Relaxed point defects in ZrSi (Cmcm)

Each is one defect in a periodic cell, named by the atoms that it adds and removes. Nearby atoms may have rearranged, and its site needn't be the most stable one. Unless it was free, the lattice is the bulk crystal's, which may come from another functional.

One interstitial He atom (HeSi8Zr8), relaxed in r2SCAN with the lattice free:
17
Lattice="1.8818 4.9946 3.7973 -0.0387 9.9938 0.0142 -11.4199 0.034 -7.5735" pbc="T T T"
Zr -9.451 3.643 -4.685
Si -7.583 5.907 -4.687
Zr -7.562 8.664 -4.691
Si -9.486 10.857 -4.651
Zr -5.735 6.47 -2.791
Si -5.768 9.443 -2.784
Zr -7.592 11.549 -2.793
Si -7.609 14.303 -2.781
Zr -1.845 3.67 -0.974
Si -1.799 0.809 -0.924
Si -3.766 5.919 -0.925
Zr -3.768 8.694 -0.819
He -2.291 12.68 0.78
Si 0.061 4.253 0.99
Zr -1.857 6.501 1.019
Si -1.858 9.284 1.001
Zr 0.117 11.468 1.023

One interstitial B atom (BSi32Zr32), relaxed in r2SCAN with the lattice free:
65
Lattice="7.5248 0 7.5921 -7.5248 -9.9318 0 -15.0496 -19.8636 -15.1843" pbc="T T T"
Si -18.824 -25.586 -14.234
Zr -16.954 -23.389 -14.2
Zr -15.062 -21.299 -12.311
Si -13.163 -19.078 -12.307
Si -15.062 -25.623 -10.437
Zr -16.951 -23.393 -10.437
Zr -13.172 -23.393 -10.437
Si -13.15 -20.639 -10.437
Zr -11.26 -18.425 -10.437
Si -11.305 -15.673 -10.437
Si -15.062 -24.065 -8.557
Zr -15.062 -21.299 -8.564
Zr -11.263 -21.301 -8.552
Si -13.163 -19.078 -8.568
Si -9.41 -19.105 -8.498
Zr -9.423 -16.342 -8.543
Zr -13.169 -23.389 -6.675
Si -13.113 -20.615 -6.719
Si -7.537 -15.681 -6.663
Zr -9.429 -13.458 -6.675
Si -9.486 -20.615 -6.564
Zr -11.299 -18.406 -6.641
Zr -7.537 -18.424 -6.603
Si -11.299 -15.654 -6.641
Zr -7.537 -11.376 -5.052
Si -7.537 -14.158 -4.798
Si -5.663 -9.173 -4.784
Si -11.326 -24.052 -4.729
Zr -11.335 -21.301 -4.731
Si -9.435 -19.078 -4.715
Zr -9.417 -16.329 -4.743
Zr -5.656 -16.329 -4.743
Si -9.449 -20.639 -2.845
Zr -7.537 -18.421 -2.845
Si -7.537 -15.657 -2.845
Zr -9.337 -13.416 -2.845
Zr -5.736 -13.416 -2.845
B -7.537 -11.576 -2.845
Si -5.714 -10.715 -2.845
Zr -3.814 -8.493 -2.845
Si -3.768 -5.742 -2.845
Si -3.801 -14.12 -0.962
Zr -3.81 -11.369 -0.96
Si -1.91 -9.146 -0.976
Zr -5.656 -16.329 -0.947
Si -7.537 -14.158 -0.893
Si -5.663 -9.173 -0.906
Zr -1.892 -6.397 -0.947
Zr -7.537 -11.376 -0.639
Si -1.961 -10.683 0.874
Zr -0.012 -8.492 0.912
Zr -5.644 -13.458 0.984
Si -5.588 -10.683 1.028
Zr -3.774 -8.474 0.951
Si -0.012 -5.749 0.973
Si -1.885 -9.173 2.808
Si -3.748 -14.12 2.864
Zr -3.738 -11.369 2.861
Zr -1.898 -6.41 2.853
Zr 1.874 -6.41 2.853
Si -0.012 -4.202 2.866
Si -1.835 -10.715 4.747
Zr -0.012 -8.554 4.747
Zr 1.874 -6.41 6.641
Si 3.777 -4.189 6.63

One interstitial H atom (HSi32Zr32), relaxed in r2SCAN with the lattice free:
65
Lattice="7.5358 0 7.5132 0 -9.9589 -7.5132 15.0716 -19.9178 -15.0263" pbc="T T T"
Si 16.958 -29.084 -19.727
Zr 13.19 -26.318 -19.727
Si 15.078 -25.657 -17.856
Si 20.726 -29.081 -15.97
Zr 16.963 -26.327 -15.97
Si 15.114 -24.147 -15.97
H 13.19 -22.385 -15.97
Zr 11.329 -21.355 -15.97
Zr 15.051 -21.355 -15.97
Si 18.842 -25.644 -14.093
Zr 16.957 -23.428 -14.09
Si 13.19 -20.622 -14.06
Si 18.843 -24.101 -12.211
Zr 15.074 -21.342 -12.214
Zr 18.842 -21.342 -12.213
Si 9.422 -19.126 -12.214
Si 13.19 -19.108 -12.196
Zr 5.654 -16.36 -12.213
Zr 9.422 -16.364 -12.214
Zr 20.726 -23.425 -10.318
Si 16.963 -20.668 -10.333
Zr 11.302 -18.451 -10.332
Zr 15.078 -18.451 -10.332
Si 7.538 -15.685 -10.335
Si 11.302 -15.698 -10.343
Si 13.19 -19.121 -8.457
Si 16.959 -19.122 -8.457
Zr 9.417 -16.368 -8.457
Zr 13.19 -16.355 -8.457
Si 11.266 -14.188 -8.457
Si 7.535 -14.142 -8.457
Zr 3.767 -11.382 -8.457
Zr 7.542 -11.382 -8.457
Zr 15.078 -18.451 -6.582
Zr 18.842 -18.447 -6.577
Si 11.302 -15.698 -6.572
Si 15.078 -15.698 -6.572
Zr 9.423 -13.469 -6.577
Zr 13.19 -13.466 -6.596
Si 5.654 -10.708 -6.582
Si 9.427 -10.709 -6.581
Si 11.308 -14.142 -4.703
Si 15.073 -14.142 -4.703
Zr 7.538 -11.383 -4.7
Zr 11.306 -11.383 -4.701
Si 5.654 -9.149 -4.718
Zr 1.886 -6.405 -4.701
Zr 13.19 -13.468 -2.827
Zr 16.959 -13.469 -2.824
Si 9.417 -10.709 -2.82
Si 13.19 -10.708 -2.819
Zr 3.77 -8.488 -2.824
Zr 7.538 -8.488 -2.824
Si 3.771 -5.726 -2.822
Si 9.421 -9.163 -0.944
Zr 5.654 -6.402 -0.944
Si 3.773 -4.183 -0.944
Zr 7.538 -8.488 0.936
Zr 11.302 -8.492 0.931
Si 7.538 -5.726 0.934
Zr 5.654 -3.509 0.939
Si 1.881 -0.75 0.932
Si 7.537 -4.183 2.815
Zr 9.421 -3.51 4.689
Si 5.654 -0.704 4.659

One interstitial C atom (CSi32Zr32), relaxed in r2SCAN with the lattice free:
65
Lattice="7.6112 0 7.4787 0 -9.9649 -7.4786 15.2225 -19.9297 -14.9573" pbc="T T T"
Si 17.127 -29.12 -19.636
Zr 13.321 -26.366 -19.63
Si 15.237 -25.717 -17.776
Si 20.933 -28.956 -15.897
Zr 17.129 -26.377 -15.897
Si 15.314 -24.221 -15.897
C 13.321 -21.862 -15.897
Zr 11.219 -21.408 -15.897
Si 13.321 -20.726 -14.179
Si 19.03 -25.704 -14.023
Zr 17.149 -23.478 -14.015
Zr 15.2 -21.372 -12.218
Si 9.516 -19.155 -12.158
Si 13.321 -19.168 -12.179
Zr 5.71 -16.401 -12.164
Zr 9.516 -16.4 -12.158
Si 19.045 -24.138 -12.137
Zr 19.054 -21.372 -12.097
Si 17.05 -20.715 -10.324
Zr 11.437 -18.494 -10.302
Zr 15.206 -18.494 -10.302
Si 11.406 -15.752 -10.297
Si 7.613 -15.739 -10.292
Zr 20.933 -23.474 -10.195
Si 13.321 -19.169 -8.418
Si 17.072 -19.167 -8.418
Zr 9.513 -16.412 -8.418
Zr 13.321 -16.392 -8.418
Si 11.328 -14.257 -8.418
Si 7.604 -14.174 -8.418
Zr 3.843 -11.417 -8.418
Zr 7.577 -11.417 -8.418
Zr 19.022 -18.527 -6.57
Zr 13.321 -13.509 -6.642
Zr 15.206 -18.494 -6.534
Si 11.406 -15.752 -6.539
Si 15.237 -15.752 -6.539
Zr 9.494 -13.514 -6.537
Si 9.439 -10.751 -6.513
Si 5.71 -10.749 -6.519
Si 11.434 -14.173 -4.699
Si 15.209 -14.173 -4.699
Zr 11.443 -11.407 -4.739
Si 5.71 -9.203 -4.658
Zr 1.905 -6.435 -4.679
Zr 7.588 -11.407 -4.619
Zr 13.321 -13.512 -2.824
Zr 17.105 -13.514 -2.821
Si 9.593 -10.751 -2.845
Si 13.321 -10.749 -2.839
Zr 3.799 -8.562 -2.788
Zr 7.621 -8.562 -2.788
Si 3.808 -5.775 -2.813
Si 9.571 -9.203 -0.94
Zr 5.71 -6.384 -0.94
Si 3.816 -4.209 -0.94
Zr 0.201 -1.478 -0.94
Zr 7.621 -8.562 0.909
Zr 11.437 -8.529 0.944
Si 7.613 -5.775 0.934
Zr 5.71 -3.547 0.944
Si 1.982 -0.786 0.966
Si 7.598 -4.208 2.82
Zr 9.538 -3.549 4.657
Si 5.71 -0.796 4.821

One interstitial Mg atom (MgSi32Zr32), relaxed in r2SCAN with the lattice free:
65
Lattice="7.6055 0 7.5901 -7.6055 -9.9443 0 -15.2109 -19.8886 -15.1802" pbc="T T T"
Si -19.011 -25.639 -14.252
Zr -17.104 -23.42 -14.246
Si -13.306 -19.132 -12.374
Zr -15.201 -21.35 -12.343
Si -15.269 -25.676 -10.448
Zr -13.571 -23.544 -10.448
Zr -17.131 -23.439 -10.448
Si -13.33 -20.664 -10.448
Zr -11.406 -18.494 -10.448
Si -11.406 -15.713 -10.448
Zr -15.201 -21.35 -8.553
Si -15.279 -24.119 -8.516
Si -13.306 -19.132 -8.522
Si -9.505 -19.132 -8.522
Zr -9.526 -16.381 -8.534
Zr -11.406 -21.224 -8.222
Zr -13.313 -23.42 -6.656
Zr -7.603 -18.446 -6.653
Si -7.603 -15.707 -6.653
Zr -9.499 -13.475 -6.65
Si -13.371 -20.654 -6.582
Si -9.441 -20.654 -6.582
Zr -11.406 -18.447 -6.617
Si -11.406 -15.695 -6.644
Si -11.406 -24.1 -4.764
Zr -5.681 -16.381 -4.772
Si -7.533 -14.175 -4.79
Zr -7.61 -11.406 -4.753
Zr -11.406 -21.329 -4.726
Si -9.49 -19.103 -4.732
Zr -9.497 -16.341 -4.745
Si -5.716 -9.159 -4.732
Si -9.49 -20.668 -2.858
Zr -7.574 -18.472 -2.858
Si -7.542 -15.732 -2.858
Zr -9.241 -13.6 -2.858
Zr -5.68 -13.495 -2.858
Si -5.716 -10.724 -2.858
Zr -3.8 -8.507 -2.858
Si -3.8 -5.734 -2.858
Si -3.8 -14.156 -0.952
Zr -7.61 -11.406 -0.963
Zr -3.8 -11.385 -0.99
Si -5.716 -9.159 -0.984
Si -1.885 -9.159 -0.984
Zr -1.892 -6.397 -0.97
Zr -5.681 -16.381 -0.944
Si -7.533 -14.175 -0.926
Zr -5.707 -13.475 0.94
Si -5.765 -10.709 0.866
Si -1.836 -10.709 0.866
Zr -3.8 -8.503 0.901
Zr 0.002 -8.502 0.937
Si 0.002 -5.763 0.937
Zr -3.8 -11.28 2.506
Si -3.8 -14.129 2.829
Si -1.9 -9.188 2.806
Zr -1.92 -6.437 2.818
Zr 1.897 -6.397 2.845
Si -0.068 -4.231 2.8
Si -1.876 -10.72 4.732
Zr -0.027 -8.528 4.732
Mg 3.805 -2.411 4.732
Zr 1.897 -6.397 6.62
Si 3.805 -4.185 6.635
